Relaxed structures from a DFT study of CH3C(CH3)O adsorbed on Ru(0001)

They can include metastable forms and reference structures, such as a clean host or a free molecule. Learned potentials proposed many of the starting structures, and made any amorphous part.

A slab (C3H6ORu64), relaxed in rev-vdW-DF2 with the first 32 atoms held:
74
Lattice="10.8425 0 0 -5.4212 9.3898 0 0 0 25" pbc="T T F"
Ru 0 1.565 6
Ru 2.711 1.565 6
Ru 5.421 1.565 6
Ru 8.132 1.565 6
Ru -1.355 3.912 6
Ru 1.355 3.912 6
Ru 4.066 3.912 6
Ru 6.777 3.912 6
Ru -2.711 6.26 6
Ru 0 6.26 6
Ru 2.711 6.26 6
Ru 5.421 6.26 6
Ru -4.066 8.607 6
Ru -1.355 8.607 6
Ru 1.355 8.607 6
Ru 4.066 8.607 6
Ru 1.355 0.783 8.138
Ru 4.066 0.783 8.138
Ru 6.777 0.783 8.138
Ru 9.487 0.783 8.138
Ru 0 3.13 8.138
Ru 2.711 3.13 8.138
Ru 5.421 3.13 8.138
Ru 8.132 3.13 8.138
Ru -1.355 5.477 8.138
Ru 1.355 5.477 8.138
Ru 4.066 5.477 8.138
Ru 6.777 5.477 8.138
Ru -2.711 7.825 8.138
Ru 0 7.825 8.138
Ru 2.711 7.825 8.138
Ru 5.421 7.825 8.138
Ru -2.691 6.265 10.243
Ru 0.005 1.56 10.267
Ru 2.72 1.56 10.271
Ru 5.429 1.557 10.273
Ru 8.138 1.562 10.278
Ru -1.35 3.912 10.269
Ru 1.363 3.911 10.271
Ru 4.071 3.907 10.264
Ru 6.78 3.91 10.258
Ru 0.015 6.252 10.273
Ru 2.712 6.26 10.271
Ru 5.427 6.255 10.259
Ru -4.057 8.6 10.27
Ru -1.348 8.612 10.27
Ru 1.368 8.606 10.274
Ru 4.074 8.604 10.278
Ru 1.35 0.778 12.332
Ru 4.064 0.772 12.334
Ru 6.784 0.765 12.329
Ru 9.493 0.783 12.339
Ru -0.003 3.124 12.333
Ru 2.668 3.097 12.326
Ru 8.152 3.117 12.335
Ru -1.332 5.483 12.325
Ru 1.35 5.477 12.333
Ru 6.8 5.487 12.34
Ru -2.69 7.837 12.324
Ru 0.003 7.822 12.331
Ru 2.703 7.835 12.331
Ru 5.423 7.845 12.336
Ru 5.388 3.161 12.368
Ru 4.077 5.422 12.367
O 5.038 4.473 14.059
C 6.239 5.162 14.389
H 7.414 3.321 14.606
H 5.243 7.104 14.602
C 7.182 4.256 15.162
C 5.934 6.434 15.159
H -2.716 4.771 15.384
H -3.987 6.991 15.378
H 6.711 3.94 16.113
H 5.426 6.19 16.112

A slab (C3H6ORu64), relaxed in rev-vdW-DF2 with the first 32 atoms held:
74
Lattice="10.8425 0 0 -5.4212 9.3898 0 0 0 25" pbc="T T F"
Ru 0 1.565 6
Ru 2.711 1.565 6
Ru 5.421 1.565 6
Ru 8.132 1.565 6
Ru -1.355 3.912 6
Ru 1.355 3.912 6
Ru 4.066 3.912 6
Ru 6.777 3.912 6
Ru -2.711 6.26 6
Ru 0 6.26 6
Ru 2.711 6.26 6
Ru 5.421 6.26 6
Ru -4.066 8.607 6
Ru -1.355 8.607 6
Ru 1.355 8.607 6
Ru 4.066 8.607 6
Ru 1.355 0.783 8.138
Ru 4.066 0.783 8.138
Ru 6.777 0.783 8.138
Ru 9.487 0.783 8.138
Ru 0 3.13 8.138
Ru 2.711 3.13 8.138
Ru 5.421 3.13 8.138
Ru 8.132 3.13 8.138
Ru -1.355 5.477 8.138
Ru 1.355 5.477 8.138
Ru 4.066 5.477 8.138
Ru 6.777 5.477 8.138
Ru -2.711 7.825 8.138
Ru 0 7.825 8.138
Ru 2.711 7.825 8.138
Ru 5.421 7.825 8.138
Ru 0.011 1.558 10.254
Ru 2.723 1.558 10.265
Ru 5.428 1.562 10.269
Ru 8.142 1.563 10.267
Ru -1.344 3.906 10.274
Ru 1.367 3.906 10.254
Ru 4.076 3.914 10.278
Ru 6.778 3.904 10.276
Ru -2.703 6.263 10.276
Ru 0.007 6.252 10.267
Ru 2.716 6.255 10.274
Ru 5.423 6.259 10.271
Ru -4.062 8.598 10.278
Ru -1.35 8.602 10.269
Ru 1.359 8.605 10.267
Ru 4.073 8.605 10.274
Ru 4.106 0.76 12.33
Ru 6.781 0.781 12.33
Ru 9.459 0.759 12.332
Ru 5.41 3.128 12.33
Ru 8.115 3.135 12.327
Ru -1.367 5.489 12.327
Ru 1.361 5.513 12.332
Ru 4.077 5.489 12.332
Ru 6.781 5.475 12.332
Ru -2.715 7.836 12.33
Ru 0.003 7.822 12.33
Ru 2.706 7.827 12.332
Ru 5.417 7.809 12.332
Ru 1.383 0.76 12.356
Ru -0.033 3.149 12.386
Ru 2.744 3.117 12.355
O 1.41 2.316 13.933
C 0.301 2.956 14.495
H 10.04 1.085 14.674
H 1.37 4.846 14.674
C -0.606 2.015 15.247
C 0.664 4.212 15.248
H 9.274 2.497 15.469
H -0.235 4.804 15.47
H -0.132 1.709 16.2
H 1.165 3.953 16.2

A slab (C3H6ORu64), relaxed in rev-vdW-DF2 with the first 32 atoms held:
74
Lattice="10.8425 0 0 -5.4212 9.3898 0 0 0 25" pbc="T T F"
Ru 0 1.565 6
Ru 2.711 1.565 6
Ru 5.421 1.565 6
Ru 8.132 1.565 6
Ru -1.355 3.912 6
Ru 1.355 3.912 6
Ru 4.066 3.912 6
Ru 6.777 3.912 6
Ru -2.711 6.26 6
Ru 0 6.26 6
Ru 2.711 6.26 6
Ru 5.421 6.26 6
Ru -4.066 8.607 6
Ru -1.355 8.607 6
Ru 1.355 8.607 6
Ru 4.066 8.607 6
Ru 1.355 0.783 8.138
Ru 4.066 0.783 8.138
Ru 6.777 0.783 8.138
Ru 9.487 0.783 8.138
Ru 0 3.13 8.138
Ru 2.711 3.13 8.138
Ru 5.421 3.13 8.138
Ru 8.132 3.13 8.138
Ru -1.355 5.477 8.138
Ru 1.355 5.477 8.138
Ru 4.066 5.477 8.138
Ru 6.777 5.477 8.138
Ru -2.711 7.825 8.138
Ru 0 7.825 8.138
Ru 2.711 7.825 8.138
Ru 5.421 7.825 8.138
Ru 0.006 1.562 10.263
Ru 2.717 1.56 10.267
Ru 5.43 1.56 10.264
Ru 8.137 1.562 10.268
Ru -1.353 3.909 10.272
Ru 1.36 3.907 10.274
Ru 4.072 3.909 10.271
Ru 6.786 3.91 10.276
Ru -2.703 6.256 10.263
Ru 0.006 6.255 10.272
Ru 2.718 6.255 10.264
Ru 5.43 6.256 10.269
Ru -4.058 8.606 10.268
Ru -1.349 8.605 10.267
Ru 1.363 8.606 10.271
Ru 4.074 8.607 10.272
Ru 1.357 0.784 12.334
Ru 4.072 0.784 12.335
Ru 6.77 0.753 12.327
Ru 9.496 0.755 12.324
Ru 0.032 3.135 12.324
Ru 2.716 3.123 12.334
Ru 5.398 3.128 12.326
Ru -1.338 5.5 12.328
Ru 1.359 5.475 12.331
Ru 4.071 5.477 12.33
Ru 6.77 5.504 12.324
Ru -2.708 7.82 12.334
Ru 0.002 7.828 12.333
Ru 2.714 7.826 12.331
Ru 5.427 7.824 12.333
Ru 8.135 3.135 12.391
O 8.456 3.106 14.49
H 5.928 2.283 14.981
H 5.971 4.047 15.004
C 7.801 3.115 15.55
C 6.315 3.149 15.556
H 5.887 3.146 16.566
H -1.212 3.063 16.668
C 8.55 3.092 16.844
H 8.239 2.217 17.437
H 8.287 3.983 17.439

A slab (C3H6ORu64), relaxed in rev-vdW-DF2 with the first 32 atoms held:
74
Lattice="10.8425 0 0 -5.4212 9.3898 0 0 0 25" pbc="T T F"
Ru 0 1.565 6
Ru 2.711 1.565 6
Ru 5.421 1.565 6
Ru 8.132 1.565 6
Ru -1.355 3.912 6
Ru 1.355 3.912 6
Ru 4.066 3.912 6
Ru 6.777 3.912 6
Ru -2.711 6.26 6
Ru 0 6.26 6
Ru 2.711 6.26 6
Ru 5.421 6.26 6
Ru -4.066 8.607 6
Ru -1.355 8.607 6
Ru 1.355 8.607 6
Ru 4.066 8.607 6
Ru 1.355 0.783 8.138
Ru 4.066 0.783 8.138
Ru 6.777 0.783 8.138
Ru 9.487 0.783 8.138
Ru 0 3.13 8.138
Ru 2.711 3.13 8.138
Ru 5.421 3.13 8.138
Ru 8.132 3.13 8.138
Ru -1.355 5.477 8.138
Ru 1.355 5.477 8.138
Ru 4.066 5.477 8.138
Ru 6.777 5.477 8.138
Ru -2.711 7.825 8.138
Ru 0 7.825 8.138
Ru 2.711 7.825 8.138
Ru 5.421 7.825 8.138
Ru 1.36 8.588 10.243
Ru 0.005 1.561 10.278
Ru 2.718 1.56 10.278
Ru 5.428 1.563 10.259
Ru 8.136 1.563 10.257
Ru -1.345 3.91 10.273
Ru 1.363 3.902 10.274
Ru 4.066 3.911 10.27
Ru 6.784 3.91 10.264
Ru -2.701 6.255 10.271
Ru 0 6.252 10.27
Ru 2.725 6.25 10.273
Ru 5.426 6.254 10.271
Ru -4.059 8.606 10.267
Ru -1.345 8.603 10.27
Ru 4.069 8.603 10.269
Ru 1.357 0.777 12.339
Ru 4.05 0.771 12.336
Ru 6.779 0.757 12.34
Ru 9.508 0.772 12.335
Ru 0.018 3.132 12.329
Ru 2.697 3.132 12.331
Ru -1.347 5.484 12.334
Ru 1.359 5.476 12.331
Ru 4.064 5.482 12.333
Ru 6.784 5.53 12.326
Ru -2.71 7.831 12.332
Ru -0.001 7.8 12.324
Ru 2.718 7.802 12.324
Ru 5.424 7.831 12.333
Ru 5.474 3.149 12.367
Ru 8.088 3.143 12.369
O 6.773 2.789 14.058
C 6.772 1.404 14.389
H 4.589 1.299 14.591
H 8.952 1.302 14.614
C 5.513 1.034 15.153
C 8.023 1.037 15.167
H 0.067 9.347 15.371
H 2.626 9.351 15.387
H 5.466 1.597 16.105
H 8.059 1.601 16.119

A slab (C3H6ORu64), relaxed in rev-vdW-DF2 with the first 32 atoms held:
74
Lattice="10.8425 0 0 -5.4212 9.3898 0 0 0 25" pbc="T T F"
Ru 0 1.565 6
Ru 2.711 1.565 6
Ru 5.421 1.565 6
Ru 8.132 1.565 6
Ru -1.355 3.912 6
Ru 1.355 3.912 6
Ru 4.066 3.912 6
Ru 6.777 3.912 6
Ru -2.711 6.26 6
Ru 0 6.26 6
Ru 2.711 6.26 6
Ru 5.421 6.26 6
Ru -4.066 8.607 6
Ru -1.355 8.607 6
Ru 1.355 8.607 6
Ru 4.066 8.607 6
Ru 1.355 0.783 8.138
Ru 4.066 0.783 8.138
Ru 6.777 0.783 8.138
Ru 9.487 0.783 8.138
Ru 0 3.13 8.138
Ru 2.711 3.13 8.138
Ru 5.421 3.13 8.138
Ru 8.132 3.13 8.138
Ru -1.355 5.477 8.138
Ru 1.355 5.477 8.138
Ru 4.066 5.477 8.138
Ru 6.777 5.477 8.138
Ru -2.711 7.825 8.138
Ru 0 7.825 8.138
Ru 2.711 7.825 8.138
Ru 5.421 7.825 8.138
Ru 1.362 3.899 10.229
Ru -0.001 1.565 10.273
Ru 2.723 1.564 10.275
Ru 5.431 1.563 10.267
Ru 8.136 1.563 10.266
Ru -1.343 3.901 10.277
Ru 4.067 3.901 10.279
Ru 6.784 3.913 10.268
Ru -2.71 6.259 10.271
Ru 0.021 6.259 10.271
Ru 2.703 6.259 10.272
Ru 5.433 6.258 10.271
Ru -4.059 8.601 10.268
Ru -1.347 8.608 10.276
Ru 1.361 8.606 10.264
Ru 4.072 8.607 10.275
Ru 1.358 0.738 12.323
Ru 4.067 0.797 12.33
Ru 6.778 0.783 12.334
Ru 9.492 0.795 12.33
Ru 5.428 3.129 12.33
Ru 8.134 3.13 12.331
Ru -1.389 5.5 12.321
Ru 4.11 5.503 12.323
Ru 6.779 5.468 12.332
Ru -2.702 7.828 12.329
Ru 0.003 7.845 12.329
Ru 2.717 7.844 12.33
Ru 5.42 7.827 12.329
Ru -0.041 3.099 12.365
Ru 2.755 3.1 12.365
Ru 1.356 5.517 12.412
O 1.363 3.897 13.854
C 1.353 5.141 14.516
H -0.814 5.097 14.7
H 3.52 5.126 14.707
C 0.081 5.396 15.28
C 2.62 5.414 15.284
H -0.008 6.462 15.53
H 2.694 6.482 15.53
H 0.074 4.811 16.22
H 2.631 4.832 16.225
